Relaxed structures from a DFT study of the reaction Si-H + HF → Si-F + H2 of one molecule with one Si-H bond in hydrogenated amorphous silicon carbonitride (SiCN:H) with 39% H (modelled as Si36N22C28H54)

They can include metastable forms, forms that only their symmetry keeps from distorting, and reference structures, such as a clean host or a free molecule. Many lattices were held, and may come from another functional. Learned potentials proposed many of the starting structures, and made any amorphous part.

A cell of the film with the gas or its products, at a minimum along the reaction's path (28 C, 1 F, 55 H, 22 N and 36 Si atoms), relaxed in r2SCAN+rVV10:
142
Lattice="11.5693 0.2679 -0.4327 0.2692 11.4984 0.0281 -0.4302 0.0328 11.6362" pbc="T T T"
C 7.852 11.128 0.104
Si 8.795 1.041 0.304
H 8.254 3.454 0.284
C 5.359 6.945 0.323
N 4.942 3.035 0.39
H 0.38 3.51 0.563
H 0.476 5.406 0.605
H 11.398 8.505 0.715
H 3.545 9.786 0.697
C 0.166 2.465 0.775
Si 3.396 3.725 0.943
C 7.997 2.647 0.988
H 11 2.76 1.144
Si 3.66 6.836 1.074
H 6.138 6.887 1.09
C 0.712 8.886 1.122
H 4.763 10.87 1.071
C 5.032 0.304 1.232
Si 1.747 1.556 1.187
Si 0.333 10.715 1.188
C 10.15 0.342 1.548
Si 6.256 3.129 1.555
F 8.989 8.215 1.762
Si 6.957 11.062 1.801
N 1.764 11.467 1.841
H 10.703 1.234 1.876
H 8.564 2.898 1.904
H 6.408 4.559 1.939
C 3.342 5.242 1.96
C 2.886 2.45 2.269
H 4.043 8.96 2.307
H 11.537 6.909 2.421
H 9.326 8.869 2.369
C 3.449 8.056 2.491
Si 4.292 1.288 2.602
H 4.259 5.092 2.558
Si 1.636 8.472 2.703
N 6.255 9.821 2.843
N 7.768 0.397 2.965
N 5.701 2.252 2.974
H 6.767 8.957 3.018
Si 9.67 11.352 3.229
H 9.654 9.845 3.339
Si 2.095 5.507 3.426
C 0.889 6.921 3.377
Si 2.098 11.356 3.519
H 5.611 6.777 3.661
N 1.437 9.801 3.817
C 3.631 0.109 3.908
Si 2.068 2.682 3.906
N 1.121 4.133 3.909
Si 6.849 1.464 3.998
Si 4.277 7.339 4.039
N 1.019 1.286 4.136
H 7.327 3.637 4.246
Si 5.325 10.397 4.241
H 0.622 7.052 4.436
N 3.316 5.935 4.649
N 7.71 2.784 4.653
H 10.748 5.747 4.683
N 10.247 0.263 4.763
H 1.217 9.5 4.754
Si 11.36 1.612 4.902
N 10.48 3.111 4.915
H 5.427 4.431 4.974
C 5.89 0.398 5.165
Si -0.038 4.241 5.245
C 4.728 8.819 5.17
H 9.537 8.636 5.29
C 3.207 2.794 5.442
Si 4.141 1.083 5.467
Si 4.044 4.554 5.502
H 8.553 5.609 5.537
Si 8.938 3.153 5.791
H 3.852 9.117 5.765
H 8.325 9.808 5.838
H 5.494 8.48 5.885
H 6.493 0.236 6.066
C 9.298 9.361 6.076
H 1.501 10.177 6.235
Si 10.634 10.657 6.233
H 0.773 8.548 6.311
C 8.641 4.901 6.368
N 0.92 4.232 6.691
N 0.718 1.467 6.802
H 1.474 5.079 6.827
C 0.769 9.55 6.765
Si 1.888 2.799 6.876
H 7.699 4.93 6.93
N 3.792 0.305 6.956
H 9.439 5.254 7.032
H 9.195 8.807 7.015
H 4.487 10.877 7.016
N 8.51 2.126 7.182
N 4.052 4.959 7.181
H 7.553 2.477 7.332
H 4.163 5.932 7.446
C 10.612 11.526 7.92
H 5.479 2.916 7.97
H 7.162 11.03 7.966
H 2.867 8.668 8.303
Si 0.313 0.862 8.357
Si 8.79 0.947 8.424
Si 4.303 3.746 8.388
Si 1.648 9.527 8.413
Si 3.277 0.799 8.505
C 2.798 2.635 8.489
H 0.697 6.087 8.731
N 7.737 11.354 8.74
H 11.211 5.026 8.811
C 2.033 11.286 8.899
H 9.259 8.631 9.198
H 5.558 1.134 9.328
H 10.831 6.711 9.255
Si 10.888 10.373 9.446
N 0.169 2.19 9.533
C 0.07 5.718 9.549
H 4.638 4.415 9.66
N 0.603 8.908 9.682
C 4.652 0.723 9.779
H 6.637 9.301 9.864
C 9.388 9.388 9.988
H 5.15 11.163 10.008
Si 1.767 2.716 10.059
H 8.502 2.687 10.088
Si 7.757 10.252 10.122
C 8.978 1.698 10.18
Si 10.78 1.857 10.446
H 3.561 9.483 10.643
Si 1.891 11.287 10.729
H 9.634 8.83 10.898
N 1.987 4.093 11.122
Si 1.034 5.551 11.12
C 0.028 11.311 11.094
H 6.332 0.221 11.237
H 5.088 6.161 11.245
Si 1.353 8.539 11.242
C 2.294 1.399 11.263
C 2.741 9.748 11.32
Si 4.131 1.42 11.441
N 1.993 6.951 11.448
H 5.06 7.924 11.423

A cell of the film with the gas or its products, at a minimum along the reaction's path (28 C, 1 F, 55 H, 22 N and 36 Si atoms), relaxed in r2SCAN+rVV10:
142
Lattice="11.5693 0.2679 -0.4327 0.2692 11.4984 0.0281 -0.4302 0.0328 11.6362" pbc="T T T"
C 7.869 11.152 0.101
Si 8.811 1.068 0.295
H 8.267 3.479 0.277
C 5.363 6.966 0.316
N 4.954 3.054 0.379
H 0.402 3.532 0.544
H 0.47 5.428 0.563
H 11.402 8.534 0.715
H 3.552 9.809 0.688
C 0.181 2.49 0.761
Si 3.406 3.747 0.931
C 8.008 2.672 0.981
H 11.015 2.793 1.13
Si 3.663 6.858 1.066
H 6.134 6.906 1.091
C 0.719 8.911 1.115
H 4.778 10.886 1.063
C 5.044 0.322 1.223
Si 1.76 1.577 1.174
Si 0.343 10.741 1.182
C 10.166 0.379 1.539
Si 6.266 3.151 1.545
Si 6.972 11.09 1.801
N 1.779 11.488 1.829
H 10.716 1.274 1.863
H 8.573 2.921 1.899
H 6.416 4.582 1.927
C 3.35 5.264 1.949
C 2.897 2.472 2.257
H 4.051 8.981 2.296
H 11.55 6.928 2.403
H 4.266 5.115 2.548
C 3.454 8.08 2.481
Si 4.303 1.31 2.591
Si 1.641 8.495 2.699
H 8.287 6.774 2.773
H 8.762 7.347 2.823
N 6.275 9.843 2.839
N 7.785 0.422 2.964
N 5.713 2.273 2.963
H 6.898 9.083 3.121
F 9.621 9.749 3.212
Si 9.681 11.374 3.203
Si 2.102 5.528 3.416
C 0.897 6.939 3.366
Si 2.109 11.376 3.509
H 5.615 6.794 3.654
N 1.455 9.822 3.811
C 3.642 0.132 3.895
Si 2.076 2.701 3.894
N 1.127 4.151 3.894
Si 6.861 1.49 3.991
Si 4.284 7.364 4.029
N 1.028 1.304 4.124
Si 5.332 10.423 4.232
H 7.306 3.667 4.261
H 0.618 7.071 4.421
N 7.713 2.815 4.646
N 3.322 5.957 4.639
N 10.256 0.264 4.739
H 10.752 5.757 4.669
H 1.102 9.555 4.716
Si 11.365 1.621 4.887
N 10.486 3.121 4.899
H 5.433 4.455 4.964
C 5.899 0.425 5.158
Si -0.032 4.253 5.23
C 4.736 8.844 5.16
H 9.512 8.653 5.318
C 3.215 2.814 5.43
Si 4.15 1.105 5.456
Si 4.049 4.576 5.491
H 8.572 5.638 5.535
Si 8.947 3.176 5.78
H 3.858 9.14 5.753
H 5.502 8.504 5.876
H 8.318 9.832 5.88
H 6.499 0.263 6.061
C 9.291 9.379 6.106
H 1.507 10.169 6.215
Si 10.634 10.669 6.224
H 0.766 8.553 6.309
C 8.659 4.924 6.361
N 0.924 4.244 6.678
N 0.725 1.481 6.787
H 1.476 5.093 6.813
C 0.769 9.558 6.754
N 3.797 0.324 6.943
Si 1.894 2.813 6.862
H 7.72 4.953 6.927
H 9.46 5.271 7.024
H 4.486 10.893 6.999
H 9.203 8.84 7.055
N 8.518 2.143 7.165
N 4.057 4.978 7.171
H 7.554 2.479 7.303
H 4.169 5.951 7.437
H 5.486 2.932 7.945
C 10.621 11.548 7.91
H 7.187 11.042 7.954
Si 0.323 0.88 8.344
H 2.869 8.683 8.293
Si 8.802 0.973 8.413
Si 4.312 3.761 8.371
Si 1.651 9.543 8.4
Si 3.286 0.816 8.493
C 2.806 2.652 8.474
H 0.75 6.124 8.707
N 7.747 11.381 8.732
H 11.262 5.052 8.754
C 2.041 11.303 8.887
H 10.864 6.732 9.204
H 9.269 8.652 9.196
H 5.567 1.153 9.315
Si 10.897 10.398 9.436
N 0.181 2.211 9.52
C 0.109 5.744 9.508
H 4.654 4.423 9.645
N 0.608 8.929 9.674
C 4.662 0.742 9.767
H 6.648 9.329 9.859
Si 1.779 2.735 10.045
C 9.396 9.413 9.982
H 5.161 11.182 9.996
H 8.513 2.713 10.077
Si 7.768 10.283 10.114
C 8.989 1.725 10.169
Si 10.792 1.88 10.434
H 3.566 9.5 10.633
Si 1.9 11.307 10.717
H 9.658 8.862 10.89
N 2 4.115 11.108
Si 1.047 5.573 11.095
C 0.037 11.334 11.085
H 6.344 0.24 11.237
H 5.095 6.182 11.24
Si 1.358 8.561 11.234
C 2.305 1.419 11.25
C 2.748 9.769 11.311
Si 4.142 1.438 11.43
N 1.998 6.973 11.439
H 5.068 7.946 11.419

A cell of the film after the reaction, with the volatile product taken out (28 C, 1 F, 53 H, 22 N and 36 Si atoms), relaxed in r2SCAN+rVV10:
140
Lattice="11.5693 0.2679 -0.4327 0.2692 11.4984 0.0281 -0.4302 0.0328 11.6362" pbc="T T T"
C 7.864 11.151 0.109
Si 8.807 1.067 0.303
H 8.263 3.477 0.283
C 5.359 6.965 0.321
N 4.949 3.053 0.386
H 0.397 3.531 0.552
H 0.466 5.428 0.571
H 11.4 8.533 0.723
H 3.55 9.808 0.694
C 0.177 2.489 0.769
Si 3.403 3.746 0.938
C 8.004 2.671 0.988
H 11.01 2.791 1.137
Si 3.66 6.858 1.073
H 6.131 6.9 1.095
C 0.717 8.91 1.122
H 4.773 10.885 1.072
C 5.04 0.321 1.231
Si 1.756 1.576 1.182
Si 0.34 10.739 1.19
C 10.162 0.376 1.548
Si 6.262 3.15 1.552
Si 6.968 11.092 1.809
N 1.776 11.487 1.836
H 10.711 1.271 1.872
H 8.569 2.921 1.905
H 6.411 4.581 1.933
C 3.346 5.263 1.956
C 2.893 2.471 2.264
H 4.048 8.981 2.304
H 11.545 6.93 2.415
C 3.452 8.079 2.489
Si 4.299 1.31 2.598
H 4.263 5.113 2.555
Si 1.638 8.495 2.706
N 6.273 9.843 2.848
N 7.781 0.424 2.972
N 5.709 2.273 2.97
H 6.909 9.098 3.141
F 9.609 9.748 3.222
Si 9.676 11.371 3.211
Si 2.099 5.527 3.424
C 0.894 6.939 3.374
Si 2.105 11.375 3.516
H 5.614 6.795 3.662
N 1.452 9.821 3.818
C 3.638 0.132 3.902
Si 2.072 2.701 3.901
N 1.124 4.151 3.901
Si 6.857 1.491 3.999
Si 4.282 7.364 4.036
N 1.025 1.304 4.132
Si 5.328 10.424 4.241
H 7.306 3.668 4.266
H 0.619 7.072 4.43
N 3.32 5.957 4.646
N 10.252 0.263 4.747
N 7.708 2.816 4.656
H 10.746 5.755 4.673
H 1.099 9.553 4.723
Si 11.361 1.619 4.894
N 10.482 3.12 4.906
H 5.429 4.453 4.973
C 5.895 0.426 5.166
Si -0.037 4.252 5.236
C 4.732 8.845 5.168
H 9.498 8.661 5.321
C 3.21 2.814 5.438
Si 4.145 1.105 5.463
Si 4.045 4.576 5.498
H 8.568 5.637 5.549
Si 8.944 3.175 5.788
H 3.853 9.14 5.76
H 5.497 8.505 5.884
H 8.311 9.837 5.903
H 6.494 0.265 6.07
C 9.285 9.381 6.117
H 1.502 10.169 6.223
Si 10.63 10.668 6.232
H 0.763 8.552 6.317
C 8.659 4.922 6.374
N 0.919 4.244 6.684
N 0.72 1.481 6.795
H 1.471 5.093 6.82
C 0.764 9.557 6.762
N 3.792 0.324 6.95
Si 1.889 2.813 6.869
H 7.722 4.951 6.944
H 9.464 5.267 7.034
H 4.48 10.892 7.005
H 9.204 8.836 7.062
N 8.514 2.141 7.173
N 4.052 4.978 7.178
H 7.549 2.476 7.309
H 4.165 5.951 7.445
C 10.617 11.547 7.918
H 5.481 2.931 7.951
H 7.181 11.042 7.963
H 2.865 8.682 8.301
Si 0.318 0.879 8.351
Si 8.798 0.971 8.421
Si 4.307 3.76 8.378
Si 1.647 9.543 8.408
Si 3.281 0.816 8.5
C 2.801 2.652 8.481
H 0.745 6.122 8.714
N 7.743 11.38 8.74
H 11.258 5.05 8.763
C 2.037 11.302 8.894
H 10.86 6.731 9.211
H 9.265 8.651 9.205
H 5.562 1.154 9.322
Si 10.893 10.397 9.444
N 0.177 2.21 9.527
C 0.105 5.743 9.516
H 4.65 4.422 9.652
N 0.604 8.928 9.681
C 4.657 0.741 9.774
H 6.644 9.329 9.867
C 9.392 9.412 9.99
H 5.158 11.182 10.002
Si 1.775 2.735 10.053
H 8.509 2.712 10.085
Si 7.764 10.282 10.122
C 8.985 1.723 10.176
Si 10.788 1.879 10.442
H 3.563 9.5 10.639
Si 1.896 11.306 10.725
H 9.654 8.862 10.899
N 1.996 4.114 11.115
Si 1.044 5.572 11.102
C 0.033 11.333 11.093
H 6.34 0.241 11.244
H 5.089 6.183 11.242
Si 1.355 8.56 11.242
C 2.301 1.418 11.258
C 2.745 9.768 11.318
Si 4.138 1.436 11.437
N 1.995 6.972 11.446
H 5.065 7.947 11.427

A cell of the film after the gas was taken out (28 C, 54 H, 22 N and 36 Si atoms), relaxed in r2SCAN+rVV10:
140
Lattice="11.5693 0.2679 -0.4327 0.2692 11.4984 0.0281 -0.4302 0.0328 11.6362" pbc="T T T"
C 7.854 11.12 0.108
Si 8.797 1.036 0.308
H 8.252 3.45 0.275
C 5.355 6.942 0.324
N 4.941 3.036 0.388
H 0.379 3.509 0.561
H 0.467 5.41 0.593
H 11.4 8.507 0.719
H 3.544 9.789 0.699
C 0.166 2.464 0.773
Si 3.394 3.725 0.943
C 7.995 2.646 0.983
H 11 2.756 1.143
Si 3.655 6.836 1.076
H 6.126 6.873 1.098
C 0.713 8.889 1.124
H 4.764 10.869 1.073
C 5.032 0.304 1.234
Si 1.746 1.556 1.186
Si 0.331 10.719 1.19
C 10.149 0.341 1.549
Si 6.256 3.129 1.553
Si 6.959 11.072 1.81
N 1.766 11.467 1.84
H 10.691 1.235 1.887
H 8.563 2.897 1.898
H 6.41 4.561 1.932
C 3.341 5.242 1.961
C 2.884 2.452 2.268
H 4.045 8.96 2.305
H 11.544 6.906 2.419
C 3.449 8.058 2.491
Si 4.292 1.291 2.602
H 4.258 5.092 2.558
Si 1.636 8.476 2.706
N 6.257 9.822 2.847
N 7.769 0.408 2.958
N 5.7 2.257 2.973
H 6.847 9.031 3.11
Si 9.664 11.303 3.222
H 9.611 9.815 3.292
Si 2.096 5.507 3.428
C 0.891 6.921 3.378
Si 2.097 11.358 3.519
H 5.611 6.779 3.666
N 1.442 9.802 3.819
C 3.631 0.114 3.908
Si 2.066 2.683 3.906
N 1.119 4.134 3.907
Si 6.853 1.468 3.993
Si 4.277 7.344 4.04
N 1.018 1.287 4.136
Si 5.321 10.405 4.244
H 7.305 3.644 4.264
H 0.619 7.052 4.435
N 3.317 5.938 4.65
N 7.705 2.791 4.655
H 10.744 5.741 4.681
H 1.175 9.513 4.747
N 10.519 11.749 4.79
Si 11.354 1.604 4.898
N 10.478 3.107 4.913
H 5.427 4.435 4.979
C 5.891 0.405 5.164
Si -0.04 4.237 5.244
C 4.726 8.825 5.172
H 9.535 8.643 5.282
C 3.206 2.796 5.442
Si 4.142 1.088 5.467
Si 4.042 4.556 5.503
H 8.55 5.611 5.537
Si 8.937 3.154 5.789
H 3.847 9.122 5.764
H 5.49 8.486 5.889
H 8.328 9.797 5.871
H 6.493 0.245 6.066
C 9.307 9.351 6.085
H 1.509 10.166 6.234
Si 10.638 10.652 6.229
H 0.778 8.54 6.316
C 8.64 4.902 6.368
N 0.917 4.229 6.691
N 0.717 1.465 6.799
H 1.472 5.077 6.823
C 0.774 9.544 6.766
Si 1.885 2.797 6.875
H 7.7 4.93 6.932
N 3.795 0.309 6.956
H 9.439 5.258 7.029
H 9.225 8.783 7.018
H 4.491 10.882 7.015
N 8.511 2.125 7.179
N 4.047 4.962 7.183
H 7.551 2.469 7.326
H 4.158 5.935 7.447
C 10.614 11.523 7.918
H 5.478 2.922 7.971
H 7.169 11.025 7.961
H 2.87 8.666 8.311
Si 0.314 0.86 8.354
Si 8.793 0.947 8.421
Si 4.299 3.748 8.388
Si 1.65 9.525 8.413
Si 3.278 0.8 8.505
C 2.796 2.636 8.488
H 0.708 6.087 8.724
N 7.738 11.354 8.736
H 11.218 5.027 8.799
C 2.035 11.285 8.898
H 10.839 6.714 9.24
H 9.261 8.634 9.192
H 5.559 1.135 9.329
Si 10.891 10.375 9.443
N 0.169 2.188 9.532
C 0.077 5.72 9.538
H 4.633 4.417 9.66
N 0.603 8.907 9.682
C 4.652 0.724 9.78
H 6.641 9.3 9.86
C 9.389 9.389 9.984
H 5.15 11.164 10.006
Si 1.766 2.715 10.058
H 8.498 2.681 10.087
Si 7.758 10.256 10.118
C 8.978 1.694 10.179
Si 10.779 1.855 10.445
H 3.562 9.483 10.645
Si 1.892 11.287 10.728
H 9.65 8.83 10.888
N 1.985 4.093 11.121
Si 1.034 5.552 11.114
C 0.029 11.311 11.094
H 6.328 0.206 11.242
H 5.082 6.16 11.244
Si 1.353 8.54 11.243
C 2.294 1.399 11.262
C 2.741 9.749 11.321
Si 4.131 1.419 11.441
N 1.99 6.951 11.449
H 5.062 7.924 11.431

A cell of the film with the gas or its products, at a minimum along the reaction's path (28 C, 1 F, 55 H, 22 N and 36 Si atoms), relaxed in r2SCAN+rVV10:
142
Lattice="11.2505 -0.0813 -0.3651 -0.0861 11.3931 0.3412 -0.3669 0.3356 11.7494" pbc="T T T"
Si 7.035 0.373 -0.087
H 9.204 2.786 0.06
C 9.482 3.849 0.074
Si 10.942 8.014 0.134
H 3.535 0.793 0.245
H 6.025 1.395 0.305
H 0.134 5.858 0.316
Si 3.977 6.299 0.358
Si 2.499 8.658 0.358
Si 5.4 8.978 0.379
H 9.236 9.574 0.456
N 9.448 8.615 0.704
Si 8.13 7.487 0.941
N 0.967 9.25 0.871
N 2.589 7.083 1.044
H 9.579 4.159 1.115
N -0.042 6.458 1.122
N 3.886 9.408 1.162
H 6.008 5.159 1.283
C 6.59 8.335 1.645
C 5.152 5.684 1.724
H 8.861 11.127 1.684
C 7.785 11.28 1.826
H 9.627 6.189 2.059
H 7.787 0.752 2.158
Si 1.326 6.681 2.157
H 4.58 4.937 2.292
N 8.698 6.547 2.297
Si 0.902 9.537 2.562
H 9.294 9.323 2.818
Si 7.088 9.792 2.751
H -0.092 10.604 2.792
Si 5.723 7.085 2.852
Si 3.92 9.312 2.936
H 10.996 4.563 3.017
N 0.522 7.949 3.127
H 5.235 11.375 3.112
H 1.973 1.116 3.28
N 2.123 5.677 3.281
H 4.156 2.969 3.393
N 2.379 9.924 3.395
C 5.403 10.348 3.475
H 9.663 1.026 3.569
H 9.373 4.19 3.581
N 4.2 7.673 3.586
H 1.77 4.808 3.679
C 8.6 9.203 3.671
C 10.433 4.175 3.868
Si 8.554 7.333 3.868
H 10.713 3.129 4.009
N 6.883 6.935 4.16
C 1.838 0.902 4.346
H 5.285 2.031 4.397
C 4.428 2.717 4.427
Si 3.06 6.615 4.44
C 9.328 0.621 4.529
H 0.837 1.261 4.61
H 6.069 4.887 4.603
H 5.435 10.41 4.567
H 8.27 0.884 4.657
Si 0.305 7.977 4.838
Si 1.778 10.493 4.935
Si 9.503 10.16 4.964
C 10.007 6.965 5.125
H 6.468 7.133 5.067
H 9.882 1.134 5.326
Si 2.969 1.984 5.298
C 0.071 9.811 5.334
Si 4.972 4.265 5.352
Si 10.509 5.185 5.437
N 1.902 7.494 5.406
N 1.9 3.297 5.538
N 3.646 5.415 5.572
H 0.975 2.959 5.792
H 8.269 4.53 6.129
F 5.661 8.709 6.176
H 5.3 9.58 6.43
Si 2.311 4.646 6.491
C 9.265 4.463 6.589
H 7.906 9.243 6.587
C 8.982 9.474 6.632
C 2.417 10 6.622
N 0.746 5.279 6.723
H 4.977 10.803 6.75
H 6.396 2.946 6.79
H 9.483 3.398 6.769
N 3.512 1.378 6.878
Si 9.88 7.825 6.856
C 5.574 3.648 7.022
Si 2.11 8.092 7.007
H 6.775 6.028 7.092
Si 0.606 9.991 7.154
H 0.665 5.968 7.476
Si 3.638 11.043 7.454
H 8.908 0.564 7.588
H 4.249 7.456 7.644
C 0.419 8.229 7.816
Si 4.204 2.703 7.867
H 6.27 8.377 7.973
C 3.011 4.156 8.149
Si 6.346 4.997 8.086
Si 9.3 10.553 8.114
N 9.018 7.015 8.167
C 3.313 7.432 8.221
Si 9.239 5.27 8.261
H 6.393 11.14 8.448
H 2.123 3.813 8.707
C -0.077 10.679 8.755
N 6.029 8.577 8.944
H 6.026 1.764 9.024
H 10.53 4.977 8.961
H 7.983 3.417 9.117
C 7.812 4.504 9.139
Si 3.587 5.7 9.088
N 3.792 10.468 9.068
N 5.323 5.812 9.224
H 0.249 11.634 9.179
C 4.974 1.862 9.318
Si 0.442 8.963 9.535
Si 6.613 10.124 9.511
Si 3.505 8.747 9.574
C 8.424 9.782 9.566
Si 8.851 7.924 9.684
Si 5.918 7.24 10.051
H 4.961 2.562 10.165
N 10.523 8.131 10.195
Si 4.234 11.628 10.304
N 1.966 8.943 10.378
H 8.944 10.262 10.402
H 2.469 1.71 10.473
H 7.637 1.368 10.737
C 2.968 5.406 10.841
Si 7.736 5.069 10.917
H 1.869 5.402 10.884
C 7.63 6.983 10.912
C 2.862 0.821 10.989
H 3.292 4.373 11.041
C 4.503 7.938 11.018
C 5.712 10.724 11.084
H 10.089 4.267 11.333
H 1.95 11.51 11.431
H 6.492 4.559 11.556

A cell of the film with the gas or its products, at a minimum along the reaction's path (28 C, 1 F, 55 H, 22 N and 36 Si atoms), relaxed in r2SCAN+rVV10:
142
Lattice="11.2505 -0.0813 -0.3651 -0.0861 11.3931 0.3412 -0.3669 0.3356 11.7494" pbc="T T T"
Si 6.988 0.334 -0.067
H 9.186 2.755 0.041
C 9.461 3.819 0.058
Si 10.916 7.972 0.136
H 3.504 0.75 0.251
H 5.971 1.35 0.321
H 0.11 5.817 0.311
Si 3.959 6.257 0.358
Si 2.474 8.613 0.365
Si 5.375 8.935 0.389
H 9.21 9.532 0.452
N 9.421 8.574 0.704
Si 8.103 7.446 0.942
N 0.943 9.205 0.877
N 2.569 7.036 1.048
H 9.564 4.123 1.1
N -0.065 6.415 1.119
N 3.862 9.359 1.176
H 5.987 5.116 1.291
C 5.129 5.64 1.73
C 6.564 8.284 1.655
H 8.81 11.091 1.7
C 7.733 11.24 1.846
H 9.606 6.147 2.056
H 7.737 0.711 2.178
Si 1.302 6.633 2.156
H 4.553 4.89 2.29
N 8.676 6.504 2.295
Si 0.881 9.488 2.569
H 9.278 9.283 2.8
Si 7.059 9.74 2.767
H -0.109 10.557 2.797
Si 5.696 7.039 2.864
H 10.954 4.546 3.011
Si 3.9 9.259 2.95
N 0.497 7.899 3.129
H 2.018 1.041 3.269
N 2.092 5.624 3.281
H 5.235 11.307 3.345
H 4.117 2.949 3.395
N 2.358 9.864 3.404
H 9.944 0.903 3.492
H 9.349 4.121 3.589
N 4.173 7.614 3.606
C 5.393 10.237 3.553
H 1.736 4.753 3.671
C 8.592 9.16 3.658
C 10.412 4.136 3.865
Si 8.543 7.296 3.865
H 10.727 3.099 3.996
N 6.863 6.924 4.171
C 1.852 0.847 4.334
C 9.435 0.59 4.41
H 8.402 0.939 4.352
H 5.273 2.008 4.369
C 4.411 2.685 4.42
Si 3.024 6.558 4.447
H 0.853 1.229 4.567
H 6.037 4.858 4.612
H 5.426 10.133 4.644
Si 0.281 7.929 4.84
Si 9.497 10.125 4.941
Si 1.762 10.44 4.944
H 6.475 6.922 5.109
C 9.982 6.922 5.128
H 9.909 1.107 5.256
Si 2.974 1.923 5.301
C 0.054 9.758 5.334
Si 4.943 4.222 5.358
Si 10.483 5.14 5.437
N 1.872 7.44 5.412
N 1.887 3.221 5.562
N 3.611 5.362 5.579
H 0.968 2.872 5.823
H 7.116 1.185 5.906
H 6.551 0.702 5.966
H 8.238 4.494 6.124
Si 2.283 4.584 6.501
C 9.233 4.427 6.587
H 7.87 9.248 6.566
C 8.953 9.457 6.615
C 2.38 9.952 6.636
N 0.718 5.222 6.724
F 5.017 10.57 6.673
H 6.376 2.929 6.799
H 9.446 3.362 6.776
N 3.539 1.306 6.868
Si 9.848 7.795 6.852
C 5.547 3.618 7.028
Si 2.075 8.049 7.01
H 6.737 6.001 7.087
Si 0.579 9.947 7.157
Si 3.632 10.967 7.45
H 0.64 5.914 7.474
H 8.907 0.54 7.6
H 4.22 7.423 7.652
C 0.384 8.183 7.821
Si 4.191 2.647 7.868
H 6.306 8.368 7.967
Si 6.313 4.965 8.086
Si 9.275 10.522 8.113
C 2.989 4.101 8.157
N 8.978 6.989 8.16
C 3.28 7.39 8.224
Si 9.207 5.244 8.255
H 6.386 11.161 8.512
H 2.105 3.757 8.721
C -0.103 10.634 8.758
N 5.998 8.556 8.922
H 6.003 1.722 9.048
H 10.499 4.958 8.954
H 7.953 3.387 9.107
C 7.782 4.475 9.132
Si 3.56 5.654 9.09
N 3.768 10.425 9.074
N 5.296 5.783 9.221
H 0.225 11.59 9.18
C 4.947 1.82 9.332
Si 0.414 8.92 9.538
Si 6.588 10.103 9.52
Si 3.474 8.711 9.577
C 8.398 9.744 9.563
Si 8.824 7.89 9.684
Si 5.894 7.214 10.038
H 4.922 2.524 10.175
N 10.494 8.089 10.197
Si 4.203 11.584 10.311
N 1.937 8.9 10.384
H 8.924 10.225 10.395
H 2.434 1.661 10.479
H 7.593 1.337 10.764
C 2.948 5.363 10.845
Si 7.709 5.037 10.911
H 1.85 5.353 10.894
C 7.602 6.951 10.905
C 2.83 0.775 10.996
H 3.278 4.332 11.044
C 4.481 7.903 11.015
C 5.681 10.68 11.098
H 10.065 4.241 11.311
H 1.919 11.462 11.441
H 6.468 4.525 11.553
